Relaxed crystal structures

ZnS (P63mc), relaxed in HSE06+D3:
{"group": "P6_3mc", "cell": {"a": 3.786, "c": 6.204}, "sites": [["Zn", "2b", "1/3", "2/3", 0], ["S", "2b", "1/3", "2/3", 0.3742]]}

GeS (P63mc), relaxed in HSE06+D3:
{"group": "P6_3mc", "cell": {"a": 3.457, "c": 10.134}, "sites": [["Ge", "2b", "1/3", "2/3", 0], ["S", "2b", "1/3", "2/3", 0.3672]]}

BAs (P63mc), relaxed in HSE06+D3:
{"group": "P6_3mc", "cell": {"a": 3.325, "c": 5.502}, "sites": [["B", "2b", "1/3", "2/3", 0], ["As", "2b", "1/3", "2/3", 0.3742]]}
